Relaxed structures: amorphous Ni50B35Ta15

A learned potential made each cell by melting and quenching, and DFT then relaxed it at 0 K.

A cell of the glass, with its volume free (35 B, 50 Ni and 15 Ta atoms), relaxed in r2SCAN:
100
Lattice="9.9675 0 0 0 9.9675 0 0 0 9.9675" pbc="T T T"
B 5.867 0.24 0.149
Ni 3.465 4.693 0.265
B 9.378 5.768 0.532
B 6.434 6.472 0.477
B 1.825 3.502 0.796
Ni 1.366 5.703 0.785
Ni 3.018 0.766 0.914
Ni 8.207 7.382 0.992
Ni 0.727 9.613 0.972
Ni 6.938 2.814 1.109
B 5.189 3.649 1.096
Ni 9.791 3.679 1.056
Ni 7.588 4.999 1.059
Ta 2.863 8.043 1.109
B 4.876 9.347 1.216
Ni 8.886 1.335 1.583
Ni 5.742 7.688 1.833
B 8.975 9.138 1.831
Ni 7.042 9.687 1.766
Ni 5.253 1.301 1.935
Ni 5.109 5.441 1.917
Ni 3.556 2.979 1.958
B 3.109 5.819 2.105
Ni 0.352 7.539 2.142
Ni 1.262 2.016 2.374
Ni 1.817 4.443 2.643
Ni 9.357 5.454 2.696
B 0.191 0.229 2.866
B 3.475 1.116 2.893
B 7.164 1.588 2.939
B 8.132 7.996 2.948
Ni 8.333 3.281 2.954
B 4.237 6.978 3.005
Ni 2.029 9.603 3.027
Ni 4.319 9.072 3.229
Ni 7.144 6.079 3.323
B 9.515 1.795 3.514
Ta 5.843 3.514 3.509
Ni 2.324 7.107 3.463
Ni 8.368 0.04 3.799
B 0.649 6.291 3.884
B 5.319 5.907 3.95
Ni 3.637 4.787 4.219
Ni 6.581 8.371 4.173
Ni 2.982 2.442 4.287
Ni 0.274 8.389 4.347
B 3.256 0.398 4.536
Ta 0.416 3.81 4.508
B 8.069 4.476 4.469
Ta 5.561 0.982 4.618
Ta 0.906 0.896 5.105
Ta 8.685 6.667 5.187
Ni 4.075 6.923 5.154
B 6.096 6.894 5.336
Ni 2.438 8.8 5.414
Ta 8.161 1.95 5.547
B 4.424 3.232 5.477
Ni 6.42 4.951 5.532
B 7.252 9.659 5.535
Ni 1.485 6.306 5.695
Ni 4.944 8.941 6.032
Ni 2.402 3.814 6.186
Ni 9.044 9.412 6.417
Ni 8.609 4.366 6.539
B 3.351 5.668 6.537
B 0.757 8.191 6.546
Ni 6.067 2.739 6.592
Ta 3.661 1.373 6.738
B 0.626 4.516 6.773
Ni 7.07 7.964 6.801
Ni 0.41 2.555 7.075
B 9.893 6.033 7.233
Ni 5.344 6.345 7.216
B 9.15 7.552 7.241
Ni 4.397 4.084 7.44
Ni 1.265 0.148 7.533
B 6.507 4.422 7.538
B 9.135 1.06 7.642
Ta 2.958 7.93 7.644
Ta 6.631 0.442 7.701
Ni 1.884 5.518 7.933
B 5.275 8.296 7.914
B 3.806 5.693 8.398
B 8.278 8.489 8.365
Ta 7.85 6.07 8.539
Ta 8.01 2.889 8.643
Ni 2.411 3.116 8.679
B 2.822 1.048 8.799
Ni 9.914 4.565 8.83
Ta 0.495 7.67 9.129
Ni 4.259 9.557 9.164
Ta 4.906 2.223 9.255
Ni 5.739 4.765 9.386
Ni 6.611 8.389 9.415
B 2.075 9.543 9.367
Ni 8.653 0.059 9.486
B 2.638 6.484 9.459
Ta 0.673 1.699 9.573
Ni 4.693 7.016 9.559
B 7.112 1.281 9.929

A cell of the glass, with its volume free (35 B, 50 Ni and 15 Ta atoms), relaxed in r2SCAN:
100
Lattice="9.9959 0 0 0 9.9959 0 0 0 9.9959" pbc="T T T"
Ni 3.123 0.551 0.118
B 9.849 2.729 0.155
Ni 7.987 6.724 0.188
Ni 4.954 2.412 0.412
Ni 2.176 3.794 0.504
B 8.61 8.745 0.643
Ni 9.414 4.741 0.716
Ni 6.275 8.313 0.768
Ni 7.494 2.987 0.945
Ni 8.985 1.069 1.015
B 1.282 5.599 1.019
B 1.761 7.27 1.057
Ta 0.91 9.448 1.057
B 7.506 5.099 1.171
Ni 5.57 4.671 1.282
Ni 1.245 1.889 1.423
B 5 6.811 1.538
Ni 3.37 5.608 1.564
B 3.481 1.731 1.704
B 3.842 3.601 1.661
Ni 3.536 8.148 1.749
Ni 4.989 0.199 1.799
B 9.485 2.951 1.931
Ta 9.586 7.044 2.297
Ni 6.769 6.482 2.369
B 5.457 8.288 2.621
Ni 0.774 4.454 2.726
B 1.884 6.295 2.744
B 1.703 8.055 2.66
Ta 7.712 9.603 2.701
Ni 2.65 0.243 2.78
Ta 5.716 2.302 2.853
Ni 8.286 4.608 2.86
Ni 8.123 2.024 3.073
Ni 2.643 2.816 3.094
B 0.428 9.002 3.418
Ni 4.47 4.29 3.508
Ni 0.379 1.085 3.565
B 9.598 3.142 3.813
B 6.352 5.023 3.863
B 7.973 6.414 3.949
Ta 4.493 6.645 4.138
Ni 6.647 7.878 4.235
Ni 2.392 5.046 4.335
Ta 4.724 9.645 4.522
Ni 7.526 3.697 4.825
Ta 1.672 7.41 4.837
B 3.394 3.207 4.892
B 1.063 9.771 4.91
Ni 2.605 1.257 5.009
Ni 6.649 1.471 4.96
Ni 1.149 3.183 5.123
Ta 9.573 5.249 5.086
Ta 9.014 8.267 5.13
B 7.132 9.616 5.059
B 4.516 1.785 5.441
B 2.571 9.333 5.55
Ni 9.041 2.137 5.553
Ni 6.886 5.965 5.608
Ta 5.438 3.82 6.048
Ni 3.347 5.553 6.504
Ni 3.638 7.968 6.538
Ni 0.739 1.007 6.655
B 7.396 2.245 6.709
B 0.207 7.003 6.737
Ta 6.211 8.291 6.726
Ni 8.09 0.173 6.827
Ni 2.975 3.027 6.852
Ni 1.139 5.118 6.894
B 5.142 6.122 6.893
Ni 5.735 0.856 7.015
B 0.289 2.977 6.972
Ni 1.198 8.751 7.111
Ni 8.24 4.112 7.155
Ta 3.291 0.499 7.365
Ni 8.333 6.567 7.424
B 9.143 8.437 7.445
B 6.586 5.312 7.522
B 1.993 6.904 7.474
B 3.991 6.804 8.216
Ni 8.856 2.054 8.355
Ni 6.445 2.682 8.384
B 2.312 3.792 8.521
B 4.846 1.382 8.749
Ni 0.298 4.019 8.697
Ta 4.587 4.448 8.747
Ni 7.619 8.573 8.731
B 8.883 5.36 8.847
Ni 5.974 6.792 8.79
Ni 5.006 9.162 8.822
B 1.59 9.85 8.81
Ni 1.344 1.856 8.886
B 3.349 2.365 8.872
Ni 9.613 9.834 8.856
Ni 2.397 5.732 9.077
Ta 0.234 7.219 9.246
Ni 2.729 8.194 9.169
Ni 7.132 4.632 9.326
Ta 6.884 0.641 9.825
B 4.435 7.406 9.935

A cell of the glass, with its volume free (35 B, 50 Ni and 15 Ta atoms), relaxed in r2SCAN:
100
Lattice="9.9812 0 0 0 9.9812 0 0 0 9.9812" pbc="T T T"
Ni 2.208 7.553 0.11
Ni 5.677 0.675 0.213
Ni 3.219 9.845 0.256
B 3.85 1.713 0.442
Ni 7.358 2.606 0.39
B 8.786 6.439 0.369
B 4.089 6.714 0.489
Ta 9.318 4.177 0.737
Ni 6.986 5.308 0.656
Ta 6.702 8.018 0.671
B 9.823 0.212 0.837
B 0.577 6.186 0.946
Ni 9.902 8.039 0.998
B 1.456 9.431 1.048
Ta 5.147 3.468 1.434
Ta 1.867 2.31 1.475
B 4.304 8.08 1.557
B 2.934 4.25 1.804
B 1.289 4.752 1.932
Ni 8.998 1.638 2.006
B 6.616 1.669 2.029
B 6.522 9.924 1.967
Ni 2.768 6.323 2.064
Ni 5.297 6.212 2.203
Ni 8.325 9.284 2.176
Ni 7.927 6.834 2.439
Ni 2.746 8.919 2.434
Ta 4.439 0.698 2.546
B 7.012 5.148 2.689
Ni 0.522 9.833 2.82
Ni 7.516 3.29 2.912
B 3.906 4.979 3.017
Ni 0.09 6.033 2.97
Ni 0.028 3.622 3.102
B 9.551 7.968 3.194
Ni 5.786 8.46 3.268
B 5.698 2.403 3.434
B 0.18 1.783 3.641
Ni 3.627 3.111 3.577
Ni 1.618 7.575 3.85
Ni 2.232 1.262 3.878
Ni 5.622 4.474 4.027
B 6.491 6.519 3.979
Ta 7.301 0.699 4.104
Ni 2.036 5.115 4.061
Ni 8.096 8.056 4.524
B 1.69 9.474 4.451
Ni 8.036 5.167 4.629
Ta 4.042 6.755 4.565
B 0.059 4.752 4.691
Ni 3.653 9.219 4.747
B 6.692 2.879 4.815
B 0.119 8.566 4.821
Ni 4.787 1.418 5.08
Ni 8.751 2.602 5.089
Ni 0.155 0.585 5.174
Ni 1.238 3.072 5.182
B 5.517 9.447 5.168
B 6.27 7.68 5.337
B 3.108 2.551 5.4
Ni 0.169 6.593 5.52
Ni 3.701 4.531 5.762
B 5.668 3.683 6.031
Ni 5.84 5.739 6.133
B 2.073 5.838 6.2
Ni 2.417 0.944 6.345
B 8.453 0.75 6.382
Ta 2.044 8.199 6.38
Ni 6.965 9.342 6.47
Ni 6.689 1.895 6.619
Ni 9.518 4.494 6.581
B 7.597 4.921 6.745
Ni 7.896 6.894 6.664
Ni 4.894 7.977 6.806
Ni 9.43 8.868 6.754
Ta 0.292 1.968 7.243
Ni 4.131 2.69 7.16
Ni 1.911 4.174 7.514
Ta 4.618 0.292 7.646
Ta 3.645 6.113 8.108
Ni 8.228 3.08 8.189
Ta 0.571 6.541 8.187
Ta 5.934 4.104 8.313
B 6.507 8.636 8.336
B 2.944 8.41 8.392
B 0.034 4.122 8.482
Ni 6.208 6.63 8.506
Ni 8.334 5.41 8.588
Ta 8.075 0.403 8.679
B 6.418 1.902 8.667
Ta 0.996 9.51 8.749
Ni 2.45 1.653 8.777
Ni 8.466 7.883 8.852
B 4.805 2.223 9.096
B 1.345 3.252 9.261
Ni 4.694 8.317 9.329
Ni 3.587 3.718 9.518
Ni 9.876 1.896 9.705
Ni 1.816 5.076 9.915
B 5.023 5.444 9.918

A cell of the glass, with its volume free (35 B, 50 Ni and 15 Ta atoms), relaxed in r2SCAN:
100
Lattice="9.9851 0 0 0 9.9851 0 0 0 9.9851" pbc="T T T"
B 8.439 5.014 0.115
Ni 6.396 5.386 0.149
Ta 8.731 1.688 0.17
B 6.438 1.978 0.176
Ni 4.681 0.998 0.439
B 0.899 2.892 0.541
Ni 1.848 4.655 0.543
B 6.555 7.522 0.633
B 0.353 9.928 0.614
B 8.16 6.744 0.69
Ni 2.701 2.343 1.137
Ni 2.224 7.034 1.13
B 5.429 8.898 1.056
Ni 7.347 3.477 1.321
Ni 2.539 9.918 1.357
Ni 4.824 6.837 1.543
Ta 4.864 3.566 1.614
Ni 9.7 4.032 1.609
B 8.957 0.135 1.8
Ni 9.682 6.487 1.833
B 3.369 5.465 1.899
Ni 0.662 1.419 2.016
Ni 8.083 8.278 2.123
Ta 6.597 0.702 2.201
Ni 0.505 8.676 2.179
B 4.035 1.246 2.35
B 2.596 3.976 2.336
B 6.163 8.127 2.394
B 2.409 8.447 2.546
Ta 7.12 5.873 2.775
Ni 8.663 2.094 2.967
Ni 1.414 5.418 2.967
B 8.318 3.957 3.08
B 3.128 2.589 3.167
B 6.788 2.994 3.233
B 9.482 5.215 3.379
Ni 3.269 6.889 3.361
Ni 2.396 0.749 3.616
Ta 4.422 9.095 3.596
Ta 8.971 9.843 4.101
Ta 0.878 3.103 4.171
Ni 9.135 6.974 4.286
Ni 6.941 8.182 4.274
B 7.315 1.603 4.442
Ta 4.985 2.011 4.359
Ta 3.581 4.56 4.402
B 6.4 0.15 4.604
Ni 5.999 4.359 4.566
Ta 1.504 8.301 4.652
Ni 8.383 4.621 4.978
Ni 5.152 6.661 4.981
B 7.173 6.288 5.138
B 3.07 6.708 5.307
Ni 1.343 5.688 5.399
B 2.964 0.097 5.451
Ni 0.931 0.577 5.602
Ni 2.763 2.157 5.616
B 5.631 8.904 5.637
Ni 8.962 2.036 5.662
Ni 9.483 8.512 6.138
Ni 3.729 8.328 6.2
Ni 7.348 0.086 6.433
Ni 4.782 0.569 6.444
Ni 6.747 2.58 6.352
B 2.316 3.985 6.434
Ni 0.109 3.996 6.5
Ni 4.489 3.5 6.622
Ni 6.705 7.689 6.736
Ta 9.095 6.187 6.82
B 8.162 3.941 6.901
Ni 3.654 5.787 6.942
Ta 6.24 5.215 7.084
Ni 1.581 7.421 7.233
Ni 1.136 2.284 7.36
Ni 2.554 0.209 7.497
B 9.024 2.594 7.749
B 8.207 8.496 7.734
Ta 9.642 0.318 7.823
B 4.822 8.804 7.78
B 7.592 1.513 7.988
Ni 1.701 5.025 8.055
B 3.473 7.486 8.116
B 9.836 7.967 8.235
B 4.401 0.426 8.445
Ni 5.561 2.064 8.373
Ta 3.145 2.957 8.675
Ni 5.373 7.118 8.708
Ni 7.414 3.573 8.791
Ni 7.741 6.886 8.798
B 5.277 4.043 9.023
Ni 9.84 3.892 9.109
B 2.196 6.703 9.145
Ta 6.583 9.617 9.085
Ni 0.147 6.389 9.44
Ni 1.429 8.729 9.354
B 2.973 0.443 9.469
Ni 1.272 1.295 9.471
Ni 3.855 5.455 9.58
Ni 3.865 8.651 9.76
Ni 8.94 8.706 9.927

A cell of the glass, with its volume free (35 B, 50 Ni and 15 Ta atoms), relaxed in r2SCAN:
100
Lattice="10.0043 0 0 0 10.0043 0 0 0 10.0043" pbc="T T T"
B 3.995 1.374 0.378
B 3.172 5.319 0.44
B 5.432 0.304 0.52
B 2.303 0.703 0.479
Ni 9.858 6.155 0.479
B 2.327 8.936 0.556
Ta 4.353 7.408 0.74
B 8.513 1.505 0.774
Ni 3.317 3.279 0.905
B 9.265 4.295 0.95
B 0.842 7.925 0.907
Ni 0.527 9.872 1.07
B 6.833 1.057 1.222
Ta 7.259 6.495 1.173
Ni 8.157 9.351 1.194
Ta 7.096 3.499 1.645
Ni 3.712 9.86 1.659
Ni 2.01 6.502 1.77
Ni 5.132 1.978 2.04
Ni 9.536 2.673 2.177
Ni 9.519 7.722 2.292
Ni 2.019 1.595 2.356
Ta 4.459 5.045 2.368
Ta 1.514 4.209 2.613
Ta 5.989 9.23 2.574
Ni 1.911 8.719 2.733
Ni 7.925 1.091 2.847
Ni 8.93 5.277 2.771
B 5.72 6.917 2.771
B 3.571 2.965 3.158
B 6.772 5.253 3.25
B 8.258 9.082 3.334
Ni 0.074 0.043 3.413
Ni 3.932 7.483 3.387
B 2.543 6.033 3.65
B 3.712 9.381 3.616
B 0.63 2.107 3.701
Ni 7.555 7.201 3.737
Ni 4.187 1.175 3.926
B 2.177 0.349 4.047
Ni 7.943 3.289 3.99
Ni 5.563 3.461 4.017
Ta 0.416 7.377 4.519
Ni 3.398 4.433 4.731
B 6.945 8.897 4.662
Ni 2.231 2.261 4.762
Ni 5.412 5.94 4.757
Ni 0.18 3.833 4.855
B 1.498 5.334 4.856
B 2.613 8.804 4.89
Ta 6.7 1.239 4.976
Ni 9.28 1.626 5.006
Ni 5.018 9.171 5.163
Ni 8.687 9.3 5.389
Ta 7.892 5.225 5.468
Ni 2.962 6.875 5.484
Ni 1.038 9.978 5.682
B 5.156 4.217 5.82
Ni 4.518 2.287 5.911
Ni 6.706 7.492 6.003
B 8.129 2.945 6.072
B 0.204 5.505 6.052
B 4.12 5.526 6.469
Ni 3.253 0.311 6.61
Ni 9.036 7.156 6.634
B 2.272 8.474 6.619
B 5.24 0.525 6.77
Ni 2.146 4.906 6.783
Ni 1.494 2.263 7.007
B 9.788 9.032 7.001
Ni 6.942 9.512 7.195
Ni 9.64 3.861 7.346
Ni 5.986 5.455 7.305
Ta 9.084 1.182 7.411
Ni 6.555 2.069 7.434
B 7.56 3.902 7.37
B 2.343 6.927 7.464
Ta 4.603 8.056 7.459
B 0.872 7.843 7.611
Ta 4.138 3.566 7.895
B 6.996 7.421 7.983
Ni 0.467 5.986 8.089
Ni 3.773 5.957 8.526
Ta 1.453 9.877 8.475
Ni 4.738 0.309 8.643
B 6.396 3.835 8.616
Ni 7.992 5.655 8.698
Ni 2.843 1.887 8.913
Ta 8.993 8.242 9.04
B 5.845 6.633 9.077
Ni 1.911 4.417 9.192
Ni 7.383 0.669 9.298
Ni 8.205 3.162 9.267
B 9.776 4.53 9.279
Ni 2.03 7.329 9.442
B 9.375 0.491 9.603
Ni 6.322 8.568 9.605
Ni 5.672 2.384 9.772
Ta 0.621 2.411 9.937
Ni 5.379 4.876 9.954

A cell of the glass, with its volume free (35 B, 50 Ni and 15 Ta atoms), relaxed in r2SCAN:
100
Lattice="9.9706 0 0 0 9.9706 0 0 0 9.9706" pbc="T T T"
Ni 8.893 8.914 0.05
Ni 4.367 3.549 0.173
Ni 9.903 6.805 0.332
Ta 3.55 1.014 0.357
Ni 8.083 1.194 0.391
Ni 6.545 6.825 0.447
Ni 0.705 0.589 0.873
B 6.477 2.594 0.931
Ni 4.321 5.954 0.923
B 6.027 0.871 0.971
Ni 3.804 8.419 1.01
B 9.569 2.275 1.231
B 8.067 3.282 1.191
Ni 1.541 2.895 1.321
B 0.911 5.018 1.351
Ni 8.312 5.383 1.389
B 0.389 8.583 1.45
B 2.776 4.693 1.483
B 2.123 9.288 1.748
Ni 7.184 9.085 1.865
B 5.163 2.146 1.992
Ta 1.926 6.952 2.121
B 9.112 9.84 2.051
Ta 5.992 4.42 2.286
B 7.309 6.797 2.271
Ni 3.573 3.153 2.534
Ni 5.036 0.123 2.567
Ni 9.478 3.741 2.557
Ni 9.159 7.47 2.671
Ni 2.736 0.873 2.864
Ta 7.411 1.697 2.868
Ta 5.212 7.503 2.873
B 0.032 5.681 3.013
Ni 0.141 1.523 3.195
Ni 3.77 5.535 3.215
Ni 1.67 4.482 3.319
Ni 0.804 9.171 3.456
B 2.018 2.517 3.669
Ni 7.966 5.272 3.747
Ni 3.177 8.657 3.658
B 6.552 9.434 3.83
Ni 8.503 9.651 3.991
Ni 5.178 2.302 4.137
Ni 7.27 7.422 4.234
B 6.727 3.641 4.397
B 1.493 0.905 4.499
Ni 8.583 2.935 4.68
Ni 5.795 5.562 4.705
Ni 9.926 4.832 4.92
Ta 1.496 6.837 4.885
B 3.958 6.51 4.986
Ni 4.975 9.637 4.998
Ta 3.406 4.09 5.193
B 9.704 8.576 5.333
Ni 1.108 2.788 5.39
Ni 6.959 1.211 5.452
Ni 3.129 1.472 5.495
B 3.489 8.161 5.67
Ni 1.788 9.323 5.719
B 5.049 1.459 6.013
Ni 8.992 6.754 6.034
Ta 9.583 0.855 6.107
Ni 5.787 3.575 6.237
B 7.056 6.347 6.174
Ta 7.331 8.824 6.156
B 4.792 5.476 6.39
B 7.796 2.817 6.468
B 9.477 3.35 6.548
B 3.127 6.125 6.523
Ni 5.24 7.438 6.464
B 2.424 2.933 7.018
Ta 1.108 5.047 7.088
Ni 4.18 9.592 7.24
B 5.918 0.582 7.347
Ni 8.303 4.806 7.289
Ni 2.526 7.797 7.525
Ni 4.166 2.115 7.648
B 0.721 2.67 7.613
Ta 0.084 8.319 7.653
B 6.963 3.297 7.873
Ni 3.75 4.636 7.865
Ni 6.121 5.535 7.87
Ta 1.914 0.634 7.99
Ni 7.789 0.112 8.113
Ni 8.69 2.279 8.205
Ni 7.703 7.457 8.263
B 5.363 3.648 8.416
B 9.484 6.155 8.37
B 9.676 0.438 8.818
Ni 4.53 7.091 8.816
Ni 2.194 3.117 8.998
B 3.481 8.903 9.016
Ni 6.02 1.827 9.073
B 0.487 1.99 9.422
B 8.059 5.84 9.352
Ta 5.89 9.121 9.384
Ta 2.197 5.991 9.455
Ta 9.715 4.142 9.561
Ni 6.913 4.192 9.706
Ni 1.618 8.59 9.762
